Relaxed structures: P4/nmm Ta2Se(001) on P42/mnm GeO2(100)

6 cells of Ta2Se(001) on 5 of GeO2(100), with [120] along [012]; the film is strained by −2.6% and −4.5% in the plane and +4.2% along its normal. The learned potential PET-MAD placed the film on the substrate, for up to three pairs of terminations. DFT then relaxed up to 6 Å on each side of the interface, with the rest of the substrate held and the rest of the film rigid, and the same atoms of each slab alone.

The interface (40 Ge, 80 O, 24 Se and 48 Ta atoms), relaxed in r2SCAN+rVV10:
192
Lattice="-5.7505 4.3996 0 -2.8753 -8.7991 0 0 0 51.2" pbc="T T F"
O -2.876 -7.196 6.598
O -5.751 -2.797 6.598
O -2.876 -2.797 6.598
O -5.751 1.603 6.598
O -2.876 1.603 6.598
Ge -4.314 -6.675 7.571
Ge -7.189 -2.275 7.571
Ge -4.314 -2.275 7.571
Ge -1.438 -2.275 7.571
Ge -4.314 2.125 7.571
O -5.75 -5.596 8.341
O -2.875 -5.596 8.341
O -5.75 -1.196 8.341
O -2.875 -1.196 8.341
O -5.75 3.203 8.341
O -7.188 -3.476 8.955
O -4.313 -3.476 8.955
O -1.438 -3.476 8.955
O -4.313 0.923 8.955
O -1.438 0.923 8.955
Ge -2.875 -8.797 9.769
Ge -5.75 -4.397 9.769
Ge -2.875 -4.397 9.769
Ge -5.75 0.002 9.769
Ge -2.875 0.002 9.769
O -7.188 -5.254 10.614
O -4.312 -5.254 10.614
O -7.188 -0.855 10.614
O -4.312 -0.855 10.614
O -1.437 -0.855 10.614
O -2.875 -7.454 11.121
O -5.751 -3.055 11.121
O -2.875 -3.055 11.121
O -5.751 1.345 11.121
O -2.875 1.345 11.121
Ge -4.313 -6.599 11.972
Ge -7.188 -2.2 11.972
Ge -4.313 -2.2 11.972
Ge -1.438 -2.2 11.972
Ge -4.313 2.2 11.972
O -5.75 -5.744 12.828
O -2.875 -5.744 12.828
O -5.75 -1.344 12.828
O -2.875 -1.344 12.828
O -5.75 3.055 12.828
O -7.188 -3.544 13.316
O -4.313 -3.544 13.316
O -1.438 -3.544 13.316
O -4.313 0.856 13.316
O -1.438 0.856 13.316
Ge -5.75 -4.4 14.172
Ge -2.875 -4.4 14.172
Ge -5.75 0 14.172
Ge -2.875 0 14.172
Ge 0 0 14.172
O -7.188 -5.255 15.028
O -4.313 -5.255 15.028
O -7.188 -0.856 15.028
O -4.313 -0.856 15.028
O -1.438 -0.856 15.028
O -2.875 -7.455 15.516
O -5.75 -3.055 15.516
O -2.875 -3.055 15.516
O -5.75 1.344 15.516
O -2.875 1.344 15.516
Ge -4.313 -6.599 16.372
Ge -7.188 -2.2 16.372
Ge -4.313 -2.2 16.372
Ge -1.438 -2.2 16.372
Ge -4.313 2.2 16.372
O -5.75 -5.744 17.227
O -2.875 -5.744 17.227
O -5.75 -1.344 17.227
O -2.875 -1.344 17.227
O -5.75 3.055 17.227
O -7.188 -3.544 17.716
O -4.313 -3.544 17.716
O -1.438 -3.544 17.716
O -4.313 0.856 17.716
O -1.438 0.856 17.716
Ge -5.75 -4.4 18.571
Ge -2.875 -4.4 18.571
Ge -5.75 0 18.571
Ge -2.875 0 18.571
Ge 0 0 18.571
O -7.188 -5.255 19.423
O -4.311 -5.254 19.426
O -7.188 -0.859 19.424
O -4.315 -0.863 19.423
O -1.438 -0.865 19.416
O -2.877 -7.457 19.935
O -5.754 -3.064 19.942
O -2.877 -3.064 19.939
O -5.747 1.335 19.936
O -2.874 1.338 19.937
Ge -4.313 -6.592 20.772
Ge -7.191 -2.195 20.777
Ge -4.314 -2.2 20.776
Ge -1.437 -2.201 20.768
Ge -4.312 2.203 20.769
O -5.752 -5.678 21.594
O -2.877 -5.681 21.609
O -5.752 -1.283 21.602
O -2.874 -1.284 21.595
O -5.753 3.119 21.586
O -7.191 -3.394 22.217
O -4.314 -3.401 22.215
O -1.436 -3.401 22.202
O -4.31 1.003 22.205
O -1.438 1.001 22.202
Ge -5.752 -4.478 22.969
Ge -2.876 -4.466 22.981
Ge -5.745 -0.064 22.967
Ge -2.873 -0.07 22.965
Ge -5.752 4.325 22.957
O -7.196 -5.035 23.931
O -1.436 -0.6 23.95
O -4.319 -5.003 23.974
O -7.178 -0.575 23.977
O -4.304 -0.603 23.952
Se -3.78 -3.123 26.731
Se -2.348 1.265 26.724
Se -2.342 -6.074 26.752
Se -6.651 -4.595 26.797
Se -0.896 -1.67 26.758
Se -5.226 -0.199 26.785
Ta -3.072 -8.265 28.047
Ta -4.491 -5.335 28.048
Ta -3.056 -0.932 28.041
Ta -1.636 -3.864 28.053
Ta -5.933 -2.397 28.054
Ta -4.493 1.998 28.058
Ta -2.344 -6.067 29.705
Ta -6.654 -4.598 29.71
Ta -3.78 -3.131 29.703
Ta -0.905 -1.666 29.706
Ta -5.218 -0.199 29.708
Ta -2.342 1.267 29.703
Ta -3.061 -8.265 31.298
Ta -4.499 -5.332 31.298
Ta -1.623 -3.866 31.298
Ta -5.936 -2.399 31.298
Ta -3.061 -0.932 31.298
Ta -4.499 2.001 31.298
Ta -2.342 -6.064 32.983
Ta -6.655 -4.598 32.983
Ta -3.78 -3.131 32.983
Ta -0.904 -1.665 32.983
Ta -5.217 -0.198 32.983
Ta -2.342 1.268 32.983
Se -3.061 -8.265 34.285
Se -4.498 -5.332 34.285
Se -1.623 -3.865 34.285
Se -5.936 -2.399 34.285
Se -3.061 -0.932 34.285
Se -4.498 2.001 34.285
Se -2.342 -6.065 37.148
Se -6.656 -4.599 37.148
Se -3.78 -3.132 37.148
Se -0.905 -1.666 37.148
Se -5.218 -0.199 37.148
Se -2.343 1.267 37.148
Ta -3.061 -8.266 38.448
Ta -4.498 -5.332 38.448
Ta -1.623 -3.866 38.448
Ta -5.936 -2.399 38.448
Ta -3.061 -0.933 38.448
Ta -4.498 2 38.448
Ta -2.342 -6.066 40.132
Ta -6.654 -4.599 40.132
Ta -3.779 -3.133 40.132
Ta -0.904 -1.666 40.132
Ta -5.217 -0.2 40.132
Ta -2.342 1.267 40.132
Ta -3.061 -8.266 41.696
Ta -4.499 -5.333 41.696
Ta -1.623 -3.866 41.696
Ta -5.936 -2.4 41.696
Ta -3.061 -0.933 41.696
Ta -4.499 2 41.696
Ta -2.343 -6.066 43.356
Ta -6.656 -4.599 43.356
Ta -3.781 -3.133 43.356
Ta -0.905 -1.666 43.356
Ta -5.218 -0.2 43.356
Ta -2.343 1.267 43.356
Se -3.062 -8.263 44.641
Se -4.5 -5.33 44.641
Se -1.625 -3.863 44.641
Se -5.938 -2.397 44.641
Se -3.063 -0.93 44.641
Se -4.5 2.003 44.641

The strained slab of P4/nmm Ta2Se(001) alone (24 Se and 48 Ta atoms), relaxed in r2SCAN+rVV10:
72
Lattice="-5.7505 4.3996 0 -2.8753 -8.7991 0 0 0 32" pbc="T T F"
Se -2.342 -6.067 7.049
Se -6.655 -4.601 7.049
Se -3.78 -3.134 7.049
Se -0.904 -1.667 7.049
Se -5.217 -0.201 7.049
Se -2.342 1.266 7.049
Ta -3.061 -8.267 8.345
Ta -4.498 -5.333 8.345
Ta -1.623 -3.867 8.345
Ta -5.936 -2.401 8.345
Ta -3.061 -0.934 8.345
Ta -4.498 1.999 8.345
Ta -2.342 -6.067 9.991
Ta -6.655 -4.601 9.991
Ta -3.78 -3.134 9.991
Ta -0.904 -1.668 9.991
Ta -5.217 -0.201 9.991
Ta -2.342 1.265 9.991
Ta -3.06 -8.267 11.583
Ta -4.498 -5.334 11.583
Ta -1.623 -3.868 11.583
Ta -5.936 -2.401 11.583
Ta -3.06 -0.935 11.583
Ta -4.498 1.998 11.583
Ta -2.341 -6.066 13.268
Ta -6.654 -4.6 13.268
Ta -3.779 -3.133 13.268
Ta -0.904 -1.667 13.268
Ta -5.216 -0.2 13.268
Ta -2.341 1.266 13.268
Se -3.06 -8.267 14.57
Se -4.498 -5.334 14.57
Se -1.622 -3.867 14.57
Se -5.935 -2.401 14.57
Se -3.06 -0.934 14.57
Se -4.498 1.999 14.57
Se -2.342 -6.067 17.433
Se -6.655 -4.601 17.433
Se -3.78 -3.134 17.433
Se -0.904 -1.668 17.433
Se -5.217 -0.201 17.433
Se -2.342 1.265 17.433
Ta -3.06 -8.268 18.733
Ta -4.498 -5.335 18.733
Ta -1.622 -3.868 18.733
Ta -5.935 -2.402 18.733
Ta -3.06 -0.935 18.733
Ta -4.498 1.998 18.733
Ta -2.341 -6.068 20.417
Ta -6.654 -4.601 20.417
Ta -3.779 -3.135 20.417
Ta -0.903 -1.668 20.417
Ta -5.216 -0.202 20.417
Ta -2.341 1.265 20.417
Ta -3.061 -8.268 21.981
Ta -4.498 -5.335 21.981
Ta -1.623 -3.868 21.981
Ta -5.936 -2.402 21.981
Ta -3.061 -0.935 21.981
Ta -4.498 1.998 21.981
Ta -2.342 -6.068 23.641
Ta -6.655 -4.601 23.641
Ta -3.78 -3.135 23.641
Ta -0.905 -1.668 23.641
Ta -5.218 -0.202 23.641
Ta -2.342 1.265 23.641
Se -3.062 -8.265 24.926
Se -4.5 -5.332 24.926
Se -1.624 -3.865 24.926
Se -5.937 -2.399 24.926
Se -3.062 -0.932 24.926
Se -4.5 2.001 24.926
